Relaxed structures: F-43m HoNiSb(100) on P4mm BaTiO3(100)

4 cells of HoNiSb(100) on 5 of BaTiO3(100), with [01-1] along [02-1]; the film is strained by +1.8% and +0.2% in the plane and −0.3% along its normal. The learned potential PET-MAD placed the film on the substrate, for up to three pairs of terminations. DFT then relaxed up to 6 Å on each side of the interface, with the rest of the substrate held and the rest of the film rigid, and the same atoms of each slab alone.

The interface (25 Ba, 32 Ho, 32 Ni, 75 O, 32 Sb and 25 Ti atoms), relaxed in r2SCAN+rVV10:
221
Lattice="-7.9523 4.0379 0 -3.9762 -8.0758 0 0 0 57.6" pbc="T T F"
Ba -3.967 -8.055 6.915
O -5.971 -6.108 6.87
Ba -7.943 -4.018 6.915
Ba -3.967 -4.018 6.915
O -9.947 -2.07 6.87
O -5.971 -2.07 6.87
O -1.995 -2.07 6.87
Ba -7.943 0.02 6.915
Ba -3.966 0.02 6.915
O -5.971 1.968 6.87
O -3.985 -6.096 8.78
Ti -5.949 -6.001 8.762
O -9.943 -4.107 8.773
O -5.966 -4.107 8.773
O -7.961 -2.058 8.78
O -3.985 -2.058 8.78
Ti -9.925 -1.964 8.762
Ti -5.949 -1.964 8.762
Ti -1.972 -1.964 8.762
O -9.943 -0.069 8.773
O -5.966 -0.069 8.773
O -1.99 -0.069 8.773
O -7.961 1.98 8.78
O -3.985 1.98 8.78
Ti -5.949 2.074 8.762
Ba -3.973 -8.062 10.82
O -5.966 -6.103 10.81
Ba -7.949 -4.024 10.82
Ba -3.973 -4.024 10.82
O -9.943 -2.065 10.81
O -5.966 -2.065 10.81
O -1.99 -2.065 10.81
Ba -7.949 0.014 10.82
Ba -3.973 0.014 10.82
O -5.966 1.973 10.81
O -3.976 -6.101 12.78
Ti -5.964 -5.989 12.78
O -9.94 -4.123 12.78
O -5.964 -4.123 12.78
O -7.952 -2.064 12.78
O -3.976 -2.063 12.78
Ti -9.94 -1.951 12.78
Ti -5.964 -1.951 12.78
Ti -1.988 -1.951 12.78
O -9.94 -0.085 12.78
O -5.964 -0.085 12.78
O -1.988 -0.085 12.78
O -7.952 1.974 12.78
O -3.976 1.974 12.78
Ti -5.964 2.087 12.78
Ba -3.976 -8.063 14.768
O -5.964 -6.101 14.768
Ba -7.952 -4.025 14.768
Ba -3.976 -4.025 14.768
O -9.94 -2.064 14.768
O -5.964 -2.063 14.768
O -1.988 -2.063 14.768
Ba -7.952 0.013 14.768
Ba -3.976 0.013 14.768
O -5.964 1.974 14.768
O -3.976 -6.101 16.756
Ti -5.964 -5.989 16.756
O -9.94 -4.123 16.756
O -5.964 -4.123 16.756
O -7.952 -2.064 16.756
O -3.976 -2.063 16.756
Ti -9.94 -1.951 16.756
Ti -5.964 -1.951 16.756
Ti -1.988 -1.951 16.756
O -9.94 -0.085 16.756
O -5.964 -0.085 16.756
O -1.988 -0.085 16.756
O -7.952 1.974 16.756
O -3.976 1.974 16.756
Ti -5.964 2.087 16.756
Ba -3.976 -8.063 18.744
O -5.964 -6.101 18.744
Ba -7.952 -4.025 18.744
Ba -3.976 -4.025 18.744
O -9.94 -2.064 18.744
O -5.964 -2.063 18.744
O -1.988 -2.063 18.744
Ba -7.952 0.013 18.744
Ba -3.976 0.013 18.744
O -5.964 1.974 18.744
O -4.005 -6.119 20.712
Ti -5.925 -6.016 20.698
O -5.974 -4.138 20.747
Ti -5.932 -1.958 20.689
Ti -1.965 -1.956 20.686
Ti -9.899 -1.939 20.695
O -9.944 -0.079 20.731
O -5.97 -0.1 20.746
O -2.007 -0.071 20.746
O -7.96 1.981 20.711
Ti -5.948 2.093 20.706
O -9.933 -4.141 20.756
O -7.969 -2.066 20.757
O -3.997 -2.079 20.754
O -3.998 1.96 20.781
Ba -4.019 -4.1 22.738
O -10.038 -2.051 22.672
O -1.904 -2.061 22.676
Ba -7.9 0.035 22.743
Ba -7.948 4.027 22.716
Ba -7.886 -4.103 22.759
O -5.965 -2.055 22.777
Ba -4.023 0.044 22.759
O -6.069 1.961 22.836
O -5.859 -6.067 22.851
O -3.949 -2.064 24.535
Ti -2.129 -2.07 24.521
Ti -9.783 -2.011 24.525
O -7.979 -2.008 24.534
O -9.945 -0.028 24.473
O -9.924 -4.002 24.643
O -3.982 1.999 24.581
Ti -5.947 -2.032 24.655
O -2.001 -0.094 24.659
Ti -5.88 -6.352 24.794
Ti -6.024 2.261 24.78
O -3.933 -6.109 25.096
O -8.009 2.021 25.094
O -6.093 -3.851 25.179
O -5.83 -0.198 25.163
Ni -9.928 -0.018 26.325
Ni -7.939 -6.059 26.376
Ho -3.256 -6.183 27.328
Ho -6.732 -3.895 27.3
Ho -5.167 -0.142 27.287
Ho -8.65 2.144 27.318
Sb -3.781 -2.97 27.71
Sb -8.113 -1.067 27.713
Sb -9.78 -5.081 27.775
Sb -2.127 1.048 27.781
Ni -4.942 -5.024 29.147
Ni -6.953 0.99 29.143
Ni -8.942 -3.037 29.158
Ni -2.952 -0.998 29.155
Sb -6.938 -4.015 30.666
Sb -10.918 -2.029 30.663
Sb -4.954 -0.017 30.663
Sb -8.925 2.034 30.661
Ho -5.944 -7.045 30.781
Ho -3.948 -3.022 30.759
Ho -7.942 -1.01 30.759
Ho -5.948 3.011 30.78
Ni -7.933 -6.054 32.283
Ni -11.909 -4.035 32.283
Ni -5.945 -2.016 32.283
Ni -9.921 0.003 32.283
Sb -5.946 -7.062 33.847
Sb -9.922 -5.043 33.847
Ho -6.94 -4.034 33.844
Sb -3.958 -3.024 33.847
Ho -10.916 -2.015 33.844
Sb -7.934 -1.005 33.847
Ho -4.952 0.004 33.844
Ho -8.928 2.023 33.844
Ni -4.951 -5.044 35.411
Ni -8.927 -3.025 35.411
Ni -2.963 -1.006 35.411
Ni -6.939 1.013 35.411
Ho -5.946 -7.062 36.972
Ho -9.922 -5.043 36.972
Sb -6.94 -4.033 36.975
Ho -3.958 -3.024 36.972
Sb -10.916 -2.014 36.975
Ho -7.934 -1.006 36.972
Sb -4.952 0.005 36.975
Sb -8.928 2.024 36.975
Ni -7.933 -6.054 38.539
Ni -11.909 -4.035 38.539
Ni -5.945 -2.016 38.539
Ni -9.921 0.003 38.539
Sb -5.946 -7.062 40.103
Sb -9.922 -5.043 40.103
Ho -6.94 -4.034 40.1
Sb -3.958 -3.024 40.103
Ho -10.916 -2.015 40.1
Sb -7.934 -1.005 40.103
Ho -4.952 0.004 40.1
Ho -8.928 2.023 40.1
Ni -4.951 -5.044 41.667
Ni -8.927 -3.025 41.667
Ni -2.963 -1.006 41.667
Ni -6.939 1.013 41.667
Ho -5.946 -7.062 43.228
Ho -9.922 -5.043 43.228
Sb -6.94 -4.033 43.23
Ho -3.958 -3.024 43.228
Sb -10.916 -2.014 43.23
Ho -7.934 -1.006 43.228
Sb -4.952 0.005 43.23
Sb -8.928 2.024 43.23
Ni -7.933 -6.054 44.794
Ni -11.909 -4.035 44.794
Ni -5.945 -2.016 44.794
Ni -9.921 0.003 44.794
Sb -5.957 -7.057 46.364
Sb -9.918 -5.047 46.365
Ho -6.939 -4.027 46.363
Sb -3.954 -3.028 46.365
Ho -10.922 -2.021 46.363
Sb -7.945 -1.001 46.364
Ho -4.957 -0.002 46.363
Ho -8.928 2.03 46.363
Ni -4.953 -5.044 47.928
Ni -8.929 -3.026 47.927
Ni -2.965 -1.007 47.927
Ni -6.941 1.013 47.928
Ho -6.031 -7.019 49.487
Ho -9.848 -5.084 49.486
Sb -6.94 -4.025 49.543
Ho -3.884 -3.066 49.486
Sb -10.928 -2.025 49.545
Ho -8.019 -0.962 49.487
Sb -4.964 -0.005 49.545
Sb -8.928 2.032 49.543
Ni -11.912 -4.037 50.651
Ni -5.948 -2.018 50.651

The strained slab of F-43m HoNiSb(100) alone (32 Ho, 32 Ni and 32 Sb atoms), relaxed in r2SCAN+rVV10:
96
Lattice="-7.9523 4.0379 0 -3.9762 -8.0758 0 0 0 38.4" pbc="T T F"
Ni -7.917 -6.035 7.21
Ni -9.905 0.022 7.21
Sb -5.915 -7.051 8.237
Sb -9.917 -5.018 8.237
Sb -3.953 -2.999 8.237
Sb -7.904 -0.994 8.237
Ho -6.89 -3.943 8.3
Ho -10.93 -2.067 8.3
Ho -4.966 -0.049 8.3
Ho -8.878 2.114 8.3
Ni -4.935 -5.025 9.869
Ni -8.911 -3.006 9.869
Ni -2.946 -0.987 9.869
Ni -6.923 1.032 9.869
Ho -5.939 -7.039 11.385
Ho -9.895 -5.03 11.385
Sb -6.919 -4.009 11.394
Ho -3.931 -3.011 11.385
Sb -10.903 -2.004 11.394
Ho -7.927 -0.982 11.384
Sb -4.939 0.015 11.395
Sb -8.907 2.048 11.394
Ni -7.917 -6.036 12.947
Ni -11.894 -4.017 12.947
Ni -5.929 -1.998 12.947
Ni -9.905 0.021 12.947
Sb -5.93 -7.044 14.511
Sb -9.906 -5.025 14.511
Ho -6.924 -4.016 14.508
Sb -3.942 -3.006 14.511
Ho -10.9 -1.997 14.508
Sb -7.918 -0.987 14.511
Ho -4.936 0.022 14.508
Ho -8.912 2.041 14.508
Ni -4.935 -5.026 16.075
Ni -8.911 -3.007 16.075
Ni -2.947 -0.988 16.075
Ni -6.923 1.031 16.075
Ho -5.93 -7.044 17.636
Ho -9.906 -5.026 17.636
Sb -6.924 -4.015 17.639
Ho -3.942 -3.007 17.636
Sb -10.9 -1.996 17.639
Ho -7.918 -0.988 17.636
Sb -4.936 0.023 17.639
Sb -8.912 2.041 17.639
Ni -7.917 -6.036 19.203
Ni -11.894 -4.017 19.203
Ni -5.929 -1.998 19.203
Ni -9.905 0.021 19.203
Sb -5.93 -7.044 20.767
Sb -9.906 -5.025 20.767
Ho -6.924 -4.016 20.764
Sb -3.942 -3.006 20.767
Ho -10.9 -1.997 20.764
Sb -7.918 -0.987 20.767
Ho -4.936 0.022 20.764
Ho -8.912 2.041 20.764
Ni -4.935 -5.026 22.331
Ni -8.911 -3.007 22.331
Ni -2.947 -0.988 22.331
Ni -6.923 1.031 22.331
Ho -5.93 -7.044 23.892
Ho -9.906 -5.026 23.892
Sb -6.924 -4.015 23.895
Ho -3.942 -3.007 23.892
Sb -10.9 -1.996 23.895
Ho -7.918 -0.988 23.892
Sb -4.936 0.023 23.895
Sb -8.912 2.041 23.895
Ni -7.917 -6.036 25.459
Ni -11.894 -4.017 25.459
Ni -5.929 -1.998 25.459
Ni -9.905 0.021 25.459
Sb -5.941 -7.04 27.029
Sb -9.902 -5.029 27.029
Ho -6.924 -4.009 27.027
Sb -3.938 -3.01 27.029
Ho -10.906 -2.003 27.027
Sb -7.929 -0.983 27.029
Ho -4.941 0.016 27.027
Ho -8.912 2.048 27.027
Ni -4.937 -5.026 28.592
Ni -8.913 -3.008 28.591
Ni -2.949 -0.989 28.591
Ni -6.925 1.031 28.592
Ho -6.015 -7.001 30.151
Ho -9.832 -5.067 30.151
Sb -6.924 -4.007 30.207
Ho -3.868 -3.048 30.151
Sb -10.912 -2.007 30.209
Ho -8.003 -0.944 30.151
Sb -4.948 0.012 30.209
Sb -8.912 2.05 30.207
Ni -11.896 -4.019 31.316
Ni -5.932 -2.001 31.316

The interface (25 Ba, 32 Ho, 32 Ni, 75 O, 32 Sb and 25 Ti atoms), relaxed in r2SCAN+rVV10:
221
Lattice="-7.9523 4.0379 0 -3.9762 -8.0758 0 0 0 57.6" pbc="T T F"
O -3.88 -6.147 6.525
O -9.894 -4.188 6.547
O -5.917 -4.189 6.547
O -7.856 -2.109 6.525
O -3.88 -2.109 6.525
O -9.893 -0.151 6.547
O -5.917 -0.151 6.547
O -1.941 -0.151 6.547
O -7.856 1.929 6.525
O -3.88 1.929 6.525
Ti -6.04 -5.98 6.657
Ti -10.016 -1.942 6.657
Ti -6.04 -1.942 6.657
Ti -2.064 -1.942 6.657
Ti -6.04 2.096 6.657
O -5.942 -6.109 8.537
Ba -7.971 -4.029 8.458
Ba -3.995 -4.029 8.458
O -9.918 -2.072 8.537
O -5.942 -2.072 8.537
O -1.966 -2.072 8.537
Ba -7.971 0.009 8.458
Ba -3.995 0.009 8.458
Ba -0.019 0.009 8.458
O -5.942 1.966 8.537
O -3.928 -6.114 10.525
Ti -6.033 -5.975 10.543
O -9.921 -4.141 10.528
O -5.945 -4.141 10.528
O -7.904 -2.076 10.525
O -3.928 -2.076 10.525
Ti -10.009 -1.937 10.543
Ti -6.033 -1.937 10.543
Ti -2.057 -1.937 10.543
O -9.921 -0.103 10.528
O -5.945 -0.103 10.528
O -1.969 -0.103 10.528
O -7.904 1.962 10.525
O -3.928 1.962 10.525
Ti -6.033 2.101 10.543
Ba -3.976 -8.063 12.511
O -5.964 -6.101 12.511
Ba -7.952 -4.025 12.511
Ba -3.976 -4.025 12.511
O -9.94 -2.064 12.511
O -5.964 -2.063 12.511
O -1.988 -2.063 12.511
Ba -7.952 0.013 12.511
Ba -3.976 0.013 12.511
O -5.964 1.974 12.511
O -3.976 -6.101 14.499
Ti -5.964 -5.989 14.499
O -9.94 -4.123 14.499
O -5.964 -4.123 14.499
O -7.952 -2.064 14.499
O -3.976 -2.063 14.499
Ti -9.94 -1.951 14.499
Ti -5.964 -1.951 14.499
Ti -1.988 -1.951 14.499
O -9.94 -0.085 14.499
O -5.964 -0.085 14.499
O -1.988 -0.085 14.499
O -7.952 1.974 14.499
O -3.976 1.974 14.499
Ti -5.964 2.087 14.499
Ba -3.976 -8.063 16.487
O -5.964 -6.101 16.487
Ba -7.952 -4.025 16.487
Ba -3.976 -4.025 16.487
O -9.94 -2.064 16.487
O -5.964 -2.063 16.487
O -1.988 -2.063 16.487
Ba -7.952 0.013 16.487
Ba -3.976 0.013 16.487
O -5.964 1.974 16.487
O -3.976 -6.101 18.475
Ti -5.964 -5.989 18.475
O -9.94 -4.123 18.475
O -5.964 -4.123 18.475
O -7.952 -2.064 18.475
O -3.976 -2.063 18.475
Ti -9.94 -1.951 18.475
Ti -5.964 -1.951 18.475
Ti -1.988 -1.951 18.475
O -9.94 -0.085 18.475
O -5.964 -0.085 18.475
O -1.988 -0.085 18.475
O -7.952 1.974 18.475
O -3.976 1.974 18.475
Ti -5.964 2.087 18.475
Ba -3.98 -8.063 20.445
O -5.958 -6.088 20.43
Ba -7.979 -4.043 20.445
Ba -3.96 -4.043 20.445
O -2.005 -2.068 20.448
Ba -7.972 0.025 20.445
Ba -3.952 0.025 20.446
O -5.963 1.954 20.43
O -9.921 -2.059 20.45
O -5.964 -2.056 20.509
O -3.964 -6.08 22.442
Ti -5.972 -1.981 22.398
O -7.952 1.973 22.444
O -3.965 1.989 22.437
Ti -5.979 -5.971 22.499
O -9.938 -4.108 22.474
O -5.969 -4.061 22.497
O -7.925 -2.066 22.53
O -3.991 -2.065 22.532
Ti -9.976 -1.954 22.516
Ti -1.975 -1.976 22.519
O -9.935 -0.067 22.476
O -5.951 -0.108 22.496
O -1.992 -0.076 22.472
Ti -5.979 2.061 22.496
O -5.964 -6.067 24.336
O -5.942 1.927 24.334
Ba -3.99 -8.057 24.351
Ba -8.041 -4.05 24.376
Ba -3.984 -3.998 24.405
O -9.985 -2.053 24.409
O -1.935 -2.066 24.406
Ba -7.937 -0.024 24.392
Ba -3.91 0.037 24.357
O -5.968 -2.054 24.651
Ni -5.951 -2.021 26.477
Ni -11.906 -4.031 27.263
Sb -6.019 -7.029 27.97
Sb -9.838 -5.062 27.972
Ho -6.924 -4.032 28.041
Sb -4.017 -2.998 27.976
Ho -1.081 -2.15 27.974
Ho -10.803 -1.867 27.971
Sb -7.866 -1.016 27.975
Ho -4.959 0.015 28.04
Ni -4.941 -5.022 29.58
Ni -8.907 -3.003 29.584
Ni -2.977 -1.008 29.584
Ni -6.939 1.009 29.579
Ho -5.934 -7.059 31.105
Ho -9.924 -5.028 31.105
Sb -6.936 -4.029 31.126
Ho -3.958 -3.017 31.111
Sb -10.908 -2.001 31.093
Ho -7.924 -0.995 31.111
Sb -4.946 0.018 31.125
Sb -8.926 2.028 31.093
Ni -7.929 -6.043 32.664
Ni -11.905 -4.024 32.664
Ni -5.941 -2.005 32.664
Ni -9.917 0.014 32.664
Sb -5.941 -7.051 34.228
Sb -9.917 -5.032 34.228
Ho -6.935 -4.024 34.225
Sb -3.953 -3.013 34.228
Ho -10.911 -2.005 34.225
Sb -7.929 -0.994 34.228
Ho -4.947 0.014 34.225
Ho -8.923 2.033 34.225
Ni -4.947 -5.034 35.792
Ni -8.923 -3.015 35.792
Ni -2.958 -0.996 35.792
Ni -6.935 1.023 35.792
Ho -5.941 -7.052 37.353
Ho -9.917 -5.033 37.353
Sb -6.935 -4.023 37.356
Ho -3.953 -3.014 37.353
Sb -10.911 -2.004 37.356
Ho -7.929 -0.995 37.353
Sb -4.947 0.015 37.356
Sb -8.923 2.034 37.356
Ni -7.929 -6.043 38.92
Ni -11.905 -4.024 38.92
Ni -5.941 -2.005 38.92
Ni -9.917 0.014 38.92
Sb -5.941 -7.051 40.484
Sb -9.917 -5.032 40.484
Ho -6.935 -4.024 40.481
Sb -3.953 -3.013 40.484
Ho -10.911 -2.005 40.481
Sb -7.929 -0.994 40.484
Ho -4.947 0.014 40.481
Ho -8.923 2.033 40.481
Ni -4.947 -5.034 42.048
Ni -8.923 -3.015 42.048
Ni -2.958 -0.996 42.048
Ni -6.935 1.023 42.048
Ho -5.941 -7.052 43.609
Ho -9.917 -5.033 43.609
Sb -6.935 -4.023 43.612
Ho -3.953 -3.014 43.609
Sb -10.911 -2.004 43.612
Ho -7.929 -0.995 43.609
Sb -4.947 0.015 43.612
Sb -8.923 2.034 43.612
Ni -7.929 -6.043 45.176
Ni -11.905 -4.024 45.176
Ni -5.941 -2.005 45.176
Ni -9.917 0.014 45.176
Sb -5.937 -7.055 46.746
Sb -9.928 -5.028 46.745
Ho -6.941 -4.03 46.744
Sb -3.964 -3.009 46.745
Ho -10.911 -1.998 46.744
Sb -7.925 -0.998 46.746
Ho -4.947 0.022 46.744
Ho -8.929 2.027 46.744
Ni -4.948 -5.034 48.308
Ni -8.925 -3.015 48.309
Ni -2.96 -0.996 48.309
Ni -6.936 1.023 48.308
Ho -5.867 -7.093 49.868
Ho -10.003 -4.99 49.868
Sb -6.947 -4.033 49.926
Ho -4.038 -2.971 49.868
Sb -10.911 -1.995 49.924
Ho -7.855 -1.036 49.868
Sb -4.947 0.024 49.924
Sb -8.935 2.024 49.926
Ni -7.931 -6.046 51.033
Ni -9.919 0.011 51.033
